Relaxed structures from a DFT study of SiH4 adsorbed on bare zinc-blende ZnS(110)

They can include metastable forms and reference structures, such as a clean host or a free molecule. Learned potentials proposed many of the starting structures, and made any amorphous part.

A slab (H4S30SiZn30), relaxed in r2SCAN+rVV10 with the first 24 atoms held:
65
Lattice="11.3905 0 0 0 10.7391 0 0 0 25" pbc="T T F"
S 1.899 3.935 5
S 5.695 3.935 5.001
S 9.492 3.935 5
S 1.899 9.304 5
S 5.695 9.304 5.001
S 9.492 9.304 5
Zn 0 5.002 5.55
Zn 3.797 5.002 5.551
Zn 7.594 5.002 5.551
Zn 0 10.371 5.551
Zn 3.797 10.371 5.551
Zn 7.594 10.371 5.551
S 0 1.351 7.039
S 3.797 1.351 7.039
S 7.594 1.351 7.039
Zn 1.899 2.704 6.959
Zn 5.695 2.704 6.959
Zn 9.492 2.704 6.959
S 0 6.721 7.039
S 3.797 6.72 7.039
S 7.594 6.72 7.039
Zn 1.899 8.074 6.959
Zn 5.695 8.073 6.959
Zn 9.492 8.074 6.959
Zn 0.001 0.003 8.936
S 1.895 4.002 8.932
S 5.697 4.003 8.928
S 9.492 4.004 8.934
Zn -0.001 5.368 8.932
Zn 3.795 5.358 8.929
Zn 7.593 5.369 8.935
S 1.896 9.373 8.932
S 5.697 9.376 8.93
S 9.495 9.372 8.935
Zn 3.794 10.735 8.929
Zn 7.598 10.737 8.93
S 0.007 1.357 10.831
S 3.79 1.353 10.819
S 7.594 1.354 10.821
S 0 6.72 10.828
S 3.799 6.715 10.806
S 7.59 6.719 10.834
Zn 1.907 2.725 10.917
Zn 5.686 2.704 10.895
Zn 9.495 2.704 10.907
Zn 1.905 8.066 10.9
Zn 5.686 8.069 10.893
Zn 9.49 8.069 10.905
Zn 0.008 5.003 12.319
Zn 7.59 4.994 12.319
Zn 3.783 10.378 12.301
Zn 7.597 10.375 12.303
Zn 11.389 10.371 12.307
Zn 3.811 5.108 12.439
S 5.688 9.317 12.848
S 5.696 3.915 12.852
S 9.496 3.938 12.866
S 1.911 3.951 12.871
S 1.896 9.298 12.864
S 9.49 9.304 12.865
H 3.897 6.533 13.863
H 6.148 6.636 14.754
Si 4.718 6.634 15.123
H 4.319 7.889 15.794
H 4.389 5.453 15.952
